Relaxed structures from a DFT study of N2O adsorbed on bare Si(100), with buckled dimers (p(2×2))

They can include metastable forms and reference structures, such as a clean host or a free molecule. Learned potentials proposed many of the starting structures, and made any amorphous part.

A slab (H16N2OSi56), relaxed in r2SCAN+rVV10 with the first 32 atoms held:
75
Lattice="10.8715 0 0 0 10.8715 0 0 0 26" pbc="T T F"
H 0.814 0.797 5.007
H 6.227 0.815 5
H 1.92 1.904 5.007
H 7.338 1.927 5
H 3.515 3.532 5.007
H 8.969 3.509 5
H 4.622 4.638 5.007
H 10.08 4.62 5
H 6.25 6.233 5.007
H 0.791 6.251 5
H 7.356 7.339 5.007
H 1.903 7.362 5
H 3.533 8.945 5
H 8.951 8.968 5.007
H 4.644 10.056 5
H 10.057 10.074 5.007
Si 0 0 5.929
Si 5.436 0 5.929
Si 2.718 2.718 5.929
Si 8.154 2.718 5.929
Si 0 5.436 5.929
Si 5.436 5.436 5.929
Si 2.718 8.154 5.929
Si 8.154 8.154 5.929
Si 4.077 1.359 7.287
Si 9.513 1.359 7.287
Si 1.359 4.077 7.287
Si 6.795 4.077 7.287
Si 4.077 6.795 7.287
Si 9.513 6.795 7.287
Si 1.359 9.513 7.287
Si 6.795 9.513 7.287
Si 5.481 2.673 8.644
Si 10.832 2.751 8.639
Si 2.708 5.446 8.646
Si 8.165 5.427 8.64
Si 0.036 8.118 8.65
Si 5.404 8.194 8.638
Si 2.727 10.861 8.64
Si 8.139 0.015 8.65
Si 1.337 1.368 9.911
Si 4.1 4.054 9.905
Si 6.786 6.817 9.911
Si 9.525 9.5 9.921
Si 6.81 1.345 10.111
Si 9.489 4.085 10.074
Si 1.376 6.778 10.096
Si 4.069 9.537 10.074
Si 10.839 0.033 11.248
Si 2.715 2.718 11.23
Si 5.436 5.439 11.23
Si 8.121 8.186 11.248
Si 5.415 -0.001 11.507
Si 8.155 2.739 11.507
Si 0.011 5.398 11.476
Si 2.756 8.143 11.476
Si 9.451 6.823 12.717
Si 1.331 9.575 12.717
Si 9.635 1.377 12.769
Si 4.08 1.522 12.769
Si 1.359 3.921 12.767
Si 6.632 4.075 12.769
Si 4.233 6.795 12.767
Si 6.778 9.39 12.769
Si 2.004 0.784 13.512
Si 3.414 4.74 13.496
Si 7.37 6.15 13.512
Si 10.249 8.777 13.711
Si 8.607 10.419 13.82
Si 0.404 2.307 14.232
Si 4.986 3.168 14.226
Si 5.847 7.75 14.232
N 9.857 9.169 15.564
N 8.942 10.084 15.565
O 10.351 8.674 16.568

A slab (H16N2OSi56), relaxed in r2SCAN+rVV10 with the first 32 atoms held:
75
Lattice="10.8715 0 0 0 10.8715 0 0 0 26" pbc="T T F"
H 0.814 0.797 5.007
H 6.227 0.815 5
H 1.92 1.904 5.007
H 7.338 1.927 5
H 3.515 3.532 5.007
H 8.969 3.509 5
H 4.622 4.638 5.007
H 10.08 4.62 5
H 6.25 6.233 5.007
H 0.791 6.251 5
H 7.356 7.339 5.007
H 1.903 7.362 5
H 3.533 8.945 5
H 8.951 8.968 5.007
H 4.644 10.056 5
H 10.057 10.074 5.007
Si 0 0 5.929
Si 5.436 0 5.929
Si 2.718 2.718 5.929
Si 8.154 2.718 5.929
Si 0 5.436 5.929
Si 5.436 5.436 5.929
Si 2.718 8.154 5.929
Si 8.154 8.154 5.929
Si 4.077 1.359 7.287
Si 9.513 1.359 7.287
Si 1.359 4.077 7.287
Si 6.795 4.077 7.287
Si 4.077 6.795 7.287
Si 9.513 6.795 7.287
Si 1.359 9.513 7.287
Si 6.795 9.513 7.287
Si 8.143 0.011 8.65
Si 10.833 2.759 8.636
Si 8.168 5.425 8.636
Si 0.047 8.107 8.648
Si 5.395 8.193 8.635
Si 2.729 10.858 8.636
Si 5.468 2.686 8.653
Si 2.708 5.446 8.653
Si 1.341 1.374 9.893
Si 4.09 4.064 9.936
Si 6.781 6.814 9.892
Si 9.536 9.491 9.909
Si 6.808 1.346 10.099
Si 9.502 4.101 10.079
Si 1.379 6.775 10.114
Si 4.053 9.523 10.079
Si 0 0.007 11.229
Si 2.677 2.728 11.237
Si 5.427 5.477 11.235
Si 8.148 8.155 11.228
Si 8.183 2.713 11.485
Si 10.858 5.429 11.514
Si 2.725 8.168 11.513
Si 5.44 10.843 11.486
Si 3.99 1.392 12.722
Si 6.764 4.166 12.72
Si 9.667 1.361 12.768
Si 1.33 3.911 12.767
Si 4.246 6.825 12.763
Si 9.519 6.96 12.768
Si 6.793 9.36 12.768
Si 1.195 9.507 12.769
Si 1.922 0.704 13.528
Si 7.45 6.233 13.527
Si 8.853 10.173 13.489
Si 4.867 3.291 13.742
Si 3.209 4.949 13.711
Si 10.424 8.602 14.229
Si 0.394 2.305 14.261
Si 5.849 7.761 14.26
N 4.03 4.141 15.069
N 4.168 4.216 16.427
O 5.006 3.482 16.879

A slab (H16N2OSi56), relaxed in r2SCAN+rVV10 with the first 32 atoms held:
75
Lattice="10.8715 0 0 0 10.8715 0 0 0 26" pbc="T T F"
H 0.814 0.797 5.007
H 6.227 0.815 5
H 1.92 1.904 5.007
H 7.338 1.927 5
H 3.515 3.532 5.007
H 8.969 3.509 5
H 4.622 4.638 5.007
H 10.08 4.62 5
H 6.25 6.233 5.007
H 0.791 6.251 5
H 7.356 7.339 5.007
H 1.903 7.362 5
H 3.533 8.945 5
H 8.951 8.968 5.007
H 4.644 10.056 5
H 10.057 10.074 5.007
Si 0 0 5.929
Si 5.436 0 5.929
Si 2.718 2.718 5.929
Si 8.154 2.718 5.929
Si 0 5.436 5.929
Si 5.436 5.436 5.929
Si 2.718 8.154 5.929
Si 8.154 8.154 5.929
Si 4.077 1.359 7.287
Si 9.513 1.359 7.287
Si 1.359 4.077 7.287
Si 6.795 4.077 7.287
Si 4.077 6.795 7.287
Si 9.513 6.795 7.287
Si 1.359 9.513 7.287
Si 6.795 9.513 7.287
Si 8.137 0.025 8.649
Si 10.824 2.764 8.641
Si 2.705 5.444 8.642
Si 8.174 5.417 8.638
Si 0.035 8.114 8.632
Si 5.402 8.19 8.642
Si 5.469 2.685 8.652
Si 2.731 10.86 8.652
Si 1.343 1.393 9.903
Si 4.096 4.075 9.925
Si 6.804 6.819 9.895
Si 9.543 9.512 9.894
Si 6.809 1.357 10.113
Si 9.484 4.082 10.104
Si 1.348 6.755 10.075
Si 4.061 9.512 10.097
Si 0.005 0.014 11.234
Si 2.73 2.712 11.249
Si 5.487 5.441 11.223
Si 8.238 8.106 11.209
Si 8.122 2.748 11.546
Si 10.858 5.42 11.506
Si 2.67 8.147 11.463
Si 5.426 10.868 11.503
Si 3.999 6.595 12.647
Si 6.948 9.463 12.698
Si 9.653 1.371 12.773
Si 4.094 1.503 12.792
Si 1.261 3.845 12.775
Si 6.688 4.208 12.812
Si 9.471 6.872 12.776
Si 1.217 9.513 12.758
Si 2.026 0.691 13.501
Si 3.318 4.525 13.481
Si 9.009 10.143 13.469
Si 6.513 7.418 13.745
O 4.885 7.291 13.895
Si 5.045 3.15 14.226
Si 7.952 5.727 14.212
Si 10.488 8.517 14.207
Si 0.411 2.223 14.259
N 2.606 6.266 15.972
N 2.779 7.216 16.484

A slab (H16N2OSi56), relaxed in r2SCAN+rVV10 with the first 32 atoms held:
75
Lattice="10.8715 0 0 0 10.8715 0 0 0 26" pbc="T T F"
H 0.814 0.797 5.007
H 6.227 0.815 5
H 1.92 1.904 5.007
H 7.338 1.927 5
H 3.515 3.532 5.007
H 8.969 3.509 5
H 4.622 4.638 5.007
H 10.08 4.62 5
H 6.25 6.233 5.007
H 0.791 6.251 5
H 7.356 7.339 5.007
H 1.903 7.362 5
H 3.533 8.945 5
H 8.951 8.968 5.007
H 4.644 10.056 5
H 10.057 10.074 5.007
Si 0 0 5.929
Si 5.436 0 5.929
Si 2.718 2.718 5.929
Si 8.154 2.718 5.929
Si 0 5.436 5.929
Si 5.436 5.436 5.929
Si 2.718 8.154 5.929
Si 8.154 8.154 5.929
Si 4.077 1.359 7.287
Si 9.513 1.359 7.287
Si 1.359 4.077 7.287
Si 6.795 4.077 7.287
Si 4.077 6.795 7.287
Si 9.513 6.795 7.287
Si 1.359 9.513 7.287
Si 6.795 9.513 7.287
Si 8.144 0.013 8.646
Si 5.472 2.686 8.65
Si 10.818 2.768 8.642
Si 2.709 5.445 8.647
Si 8.163 5.426 8.649
Si 0.059 8.098 8.647
Si 5.398 8.189 8.638
Si 2.725 10.864 8.628
Si 1.327 1.371 9.882
Si 4.09 4.067 9.927
Si 6.767 6.804 9.916
Si 9.544 9.488 9.889
Si 6.817 1.356 10.095
Si 9.492 4.104 10.112
Si 1.402 6.77 10.121
Si 4.065 9.546 10.061
Si 10.861 0.004 11.224
Si 2.705 2.691 11.209
Si 8.17 8.144 11.209
Si 5.405 5.469 11.274
Si 8.134 2.737 11.525
Si 0.018 5.42 11.53
Si 2.748 8.197 11.488
Si 5.441 10.866 11.47
Si 4.039 1.444 12.726
Si 6.845 9.402 12.71
Si 1.191 9.489 12.741
Si 9.65 1.362 12.762
Si 1.281 3.784 12.755
Si 6.598 4.086 12.798
Si 4.32 6.949 12.774
Si 9.5 6.921 12.755
Si 1.975 0.657 13.503
Si 7.427 6.159 13.504
Si 8.887 10.179 13.454
Si 3.296 4.38 13.712
O 3.417 5.993 13.823
Si 5.955 7.827 14.213
Si 10.422 8.578 14.212
Si 0.382 2.212 14.289
Si 5.039 2.972 14.262
N 2.879 10.251 16.014
N 2.739 9.372 16.649

A slab (H16N2OSi56), relaxed in r2SCAN+rVV10 with the first 32 atoms held:
75
Lattice="10.8715 0 0 0 10.8715 0 0 0 26" pbc="T T F"
H 0.814 0.797 5.007
H 6.227 0.815 5
H 1.92 1.904 5.007
H 7.338 1.927 5
H 3.515 3.532 5.007
H 8.969 3.509 5
H 4.622 4.638 5.007
H 10.08 4.62 5
H 6.25 6.233 5.007
H 0.791 6.251 5
H 7.356 7.339 5.007
H 1.903 7.362 5
H 3.533 8.945 5
H 8.951 8.968 5.007
H 4.644 10.056 5
H 10.057 10.074 5.007
Si 0 0 5.929
Si 5.436 0 5.929
Si 2.718 2.718 5.929
Si 8.154 2.718 5.929
Si 0 5.436 5.929
Si 5.436 5.436 5.929
Si 2.718 8.154 5.929
Si 8.154 8.154 5.929
Si 4.077 1.359 7.287
Si 9.513 1.359 7.287
Si 1.359 4.077 7.287
Si 6.795 4.077 7.287
Si 4.077 6.795 7.287
Si 9.513 6.795 7.287
Si 1.359 9.513 7.287
Si 6.795 9.513 7.287
Si 8.145 0.009 8.649
Si 5.485 2.665 8.644
Si 10.814 2.777 8.646
Si 2.711 5.444 8.627
Si 8.163 5.427 8.647
Si 0.036 8.115 8.639
Si 5.404 8.19 8.649
Si 2.731 10.863 8.647
Si 1.334 1.395 9.888
Si 4.089 4.049 9.884
Si 6.786 6.809 9.926
Si 9.524 9.488 9.916
Si 6.822 1.337 10.112
Si 9.488 4.119 10.12
Si 1.393 6.78 10.062
Si 4.074 9.532 10.094
Si 10.865 0.018 11.208
Si 2.722 2.712 11.225
Si 5.412 5.422 11.213
Si 8.19 8.123 11.272
Si 8.141 2.732 11.531
Si 0.045 5.46 11.488
Si 2.714 8.156 11.471
Si 5.456 10.847 11.523
Si 4.07 1.488 12.75
Si 4.161 6.755 12.732
Si 1.246 9.56 12.706
Si 9.644 1.345 12.757
Si 1.326 3.904 12.756
Si 6.505 3.993 12.756
Si 9.668 7.034 12.769
Si 6.807 9.315 12.796
Si 2.024 0.723 13.471
Si 3.376 4.681 13.489
Si 8.88 10.143 13.5
Si 7.097 6.009 13.715
O 8.709 6.13 13.815
Si 0.417 2.265 14.235
Si 10.546 8.667 14.209
Si 4.92 3.091 14.272
Si 5.696 7.757 14.263
N 2.86 10.434 16.056
N 2.732 9.672 16.83
